Relaxed structures: Fm-3m ThGe(100) on Cc Ga2S3(010)

7 cells of ThGe(100) on 2 of Ga2S3(010), with [013] along [101]; the film is strained by +3.6% and +0.0% in the plane and −0.1% along its normal. The learned potential PET-MAD placed the film on the substrate, for up to three pairs of terminations. DFT then relaxed up to 6 Å on each side of the interface, with the rest of the substrate held and the rest of the film rigid, and the same atoms of each slab alone.

The interface (48 Ga, 28 Ge, 72 S and 28 Th atoms), relaxed in r2SCAN+rVV10:
176
Lattice="1.291 9.5144 0 -14.0542 0 0 0 0 44.8" pbc="T T F"
S -13.162 5.443 6.681
S -6.135 5.443 6.681
Ga -12.115 6.644 8.143
Ga -5.088 6.644 8.143
S -8.558 3.369 8.63
S -1.53 3.369 8.63
S -10.029 6.878 8.611
S -3.002 6.878 8.611
Ga -6.584 4.49 8.714
Ga 0.443 4.49 8.714
Ga -10.118 4.858 9.62
Ga -3.091 4.858 9.62
S -6.899 6.651 9.656
S 0.128 6.651 9.656
S -10.065 0.266 9.773
S -3.038 0.266 9.773
S -11.901 3.525 9.773
S -4.874 3.525 9.773
Ga -8.579 1.755 10.24
Ga -1.552 1.755 10.24
S -7.056 1.923 11.764
S -0.028 1.923 11.764
S -9.266 5.054 11.825
S -2.239 5.054 11.825
S -11.25 8.154 11.845
S -4.223 8.154 11.845
Ga -7.308 6.312 11.859
Ga -0.281 6.312 11.859
Ga -9.323 9.457 11.914
Ga -2.296 9.457 11.914
S -12.795 4.983 12.949
S -5.768 4.983 12.949
Ga -5.783 9.513 12.879
Ga 1.244 9.513 12.879
S -10.812 1.899 12.959
S -3.785 1.899 12.959
Ga -10.844 6.234 13.053
Ga -3.817 6.234 13.053
S -7.689 8.223 13.066
S -0.662 8.223 13.066
Ga -11.514 1.505 15.002
Ga -4.487 1.505 15.002
S -8.295 3.448 15.033
S -1.267 3.448 15.033
S -13.452 0.248 15.089
S -6.425 0.248 15.089
S -10.145 6.711 15.077
S -3.118 6.711 15.077
Ga -6.381 4.758 15.192
Ga 0.646 4.758 15.192
Ga -9.895 4.758 16.06
Ga -2.868 4.758 16.06
S -9.938 0.248 16.163
S -2.911 0.248 16.163
S -11.808 3.448 16.22
S -4.781 3.448 16.22
S -6.632 6.711 16.176
S 0.396 6.711 16.176
Ga -8.001 1.505 16.25
Ga -0.974 1.505 16.25
Ga -7.355 6.263 18.204
Ga -0.328 6.263 18.204
S -11.163 8.205 18.234
S -4.135 8.205 18.234
S -7.277 1.954 18.279
S -0.25 1.954 18.279
S -9.293 5.005 18.291
S -2.266 5.005 18.291
Ga -10.54 0.001 18.394
Ga -3.513 0.001 18.394
Ga -7.027 0.001 19.262
Ga 0 0.001 19.262
S -10.791 1.954 19.377
S -3.764 1.954 19.377
S -12.806 5.005 19.364
S -5.779 5.005 19.364
S -7.649 8.205 19.421
S -0.622 8.205 19.421
Ga -10.869 6.263 19.452
Ga -3.842 6.263 19.452
S -1.336 3.488 21.338
S -8.321 3.554 21.328
Ga -11.557 1.502 21.398
Ga -4.524 1.517 21.407
S -6.452 0.241 21.458
S -13.509 0.265 21.485
S -10.127 6.708 21.485
S -3.144 6.713 21.495
Ga 0.6 4.718 21.568
Ga -6.399 4.813 21.61
Ga -8.033 1.588 22.474
Ga -9.948 4.742 22.492
Ga -2.89 4.761 22.526
Ga -1.066 1.569 22.59
S -11.85 3.439 22.619
S -4.811 3.471 22.61
S 0.643 6.672 22.606
S -3.034 0.314 22.729
S -9.979 0.4 22.693
S -6.389 6.733 22.774
Ga -0.719 6.427 24.252
Ga -7.92 6.62 24.299
S -7.085 1.963 24.413
S -0.227 2.026 24.554
S -9.282 4.949 24.686
S -2.32 5.048 24.698
S -10.932 8.24 24.785
Ga -10.735 0.387 24.951
Ga -3.567 0.038 25.05
Ga -12.669 9.479 25.274
Ga -7.113 0.033 25.461
S -0.475 8.146 25.702
S -4.033 8.254 25.733
S -7.773 8.318 25.829
S -10.613 2.217 26.222
Ga -11.417 4.812 26.343
S -3.212 1.723 26.462
Ga -5.138 3.117 26.741
S -13.586 0.716 27.448
S -7.314 1.251 27.466
Th -11.615 2.159 28.877
Ge -10.154 4.89 28.878
Th -8.666 7.505 28.927
Th -1.838 0.892 28.988
Th -7.26 3.596 29.033
Th -13.055 6.195 28.981
Ge -5.914 6.312 28.99
Th -4.482 8.964 28.985
Ge -0.372 3.629 29.05
Th -3.103 4.959 29.118
Ge -1.743 7.618 29.062
Ge -11.525 8.813 29.082
Ge -8.767 0.754 29.167
Ge -4.519 2.368 29.275
Ge -8.789 7.654 31.926
Ge -1.667 0.847 32.037
Ge -11.501 2.201 31.988
Ge -7.351 3.585 32.036
Th -0.289 3.552 32.025
Th -10.171 4.923 31.975
Ge -12.956 6.288 31.985
Th -5.941 6.284 32.023
Th -1.751 7.646 32.046
Th -11.62 9.025 32.047
Ge -4.576 8.995 32.032
Th -8.68 0.859 32.078
Th -4.502 2.196 32.107
Ge -3.123 4.938 32.058
Ge -8.696 0.861 35.044
Th -1.666 0.859 35.037
Th -11.52 2.219 35.037
Ge -4.496 2.22 35.044
Th -7.32 3.578 35.037
Ge -0.297 3.579 35.044
Ge -10.151 4.939 35.044
Th -3.12 4.937 35.037
Th -12.974 6.296 35.037
Ge -5.951 6.298 35.044
Th -8.775 7.655 35.037
Ge -1.751 7.657 35.044
Ge -11.605 9.016 35.044
Th -4.575 9.014 35.037
Th -8.69 0.857 37.966
Th -4.49 2.216 37.966
Th -0.29 3.575 37.966
Th -10.144 4.935 37.966
Th -5.944 6.294 37.966
Th -1.744 7.653 37.966
Th -11.599 9.012 37.966
Ge -1.66 0.855 38.13
Ge -11.514 2.214 38.13
Ge -7.314 3.574 38.13
Ge -3.114 4.933 38.13
Ge -12.969 6.292 38.13
Ge -8.769 7.651 38.13
Ge -4.569 9.01 38.13

The strained slab of Fm-3m ThGe(100) alone (28 Ge and 28 Th atoms), relaxed in r2SCAN+rVV10:
56
Lattice="1.291 9.5144 0 -14.0542 0 0 0 0 22.4" pbc="T T F"
Ge -8.684 0.815 6.632
Ge -4.484 2.174 6.632
Ge -0.284 3.533 6.632
Ge -10.139 4.892 6.632
Ge -5.939 6.252 6.632
Ge -1.739 7.611 6.632
Ge -11.593 8.97 6.632
Th -1.659 0.815 6.776
Th -11.513 2.175 6.776
Th -7.313 3.534 6.776
Th -3.113 4.893 6.776
Th -12.967 6.252 6.776
Th -8.767 7.611 6.776
Th -4.567 8.97 6.776
Th -8.689 0.816 9.679
Ge -1.661 0.817 9.705
Ge -11.515 2.176 9.705
Th -4.489 2.175 9.679
Ge -7.315 3.535 9.705
Th -0.289 3.535 9.679
Th -10.143 4.894 9.679
Ge -3.115 4.894 9.705
Ge -12.97 6.253 9.705
Th -5.943 6.253 9.679
Ge -8.77 7.613 9.705
Th -1.743 7.612 9.679
Th -11.598 8.972 9.679
Ge -4.57 8.972 9.705
Ge -8.692 0.816 12.705
Th -1.661 0.814 12.698
Th -11.515 2.173 12.698
Ge -4.492 2.175 12.705
Th -7.315 3.532 12.698
Ge -0.292 3.534 12.705
Ge -10.146 4.893 12.705
Th -3.115 4.892 12.698
Th -12.97 6.251 12.698
Ge -5.946 6.253 12.705
Th -8.77 7.61 12.698
Ge -1.746 7.612 12.705
Ge -11.601 8.971 12.705
Th -4.57 8.969 12.698
Th -8.685 0.812 15.627
Th -4.485 2.171 15.627
Th -0.285 3.53 15.627
Th -10.139 4.889 15.627
Th -5.94 6.248 15.627
Th -1.74 7.608 15.627
Th -11.594 8.967 15.627
Ge -1.655 0.81 15.791
Ge -11.509 2.169 15.791
Ge -7.31 3.528 15.791
Ge -3.11 4.887 15.791
Ge -12.964 6.247 15.791
Ge -8.764 7.606 15.791
Ge -4.564 8.965 15.791
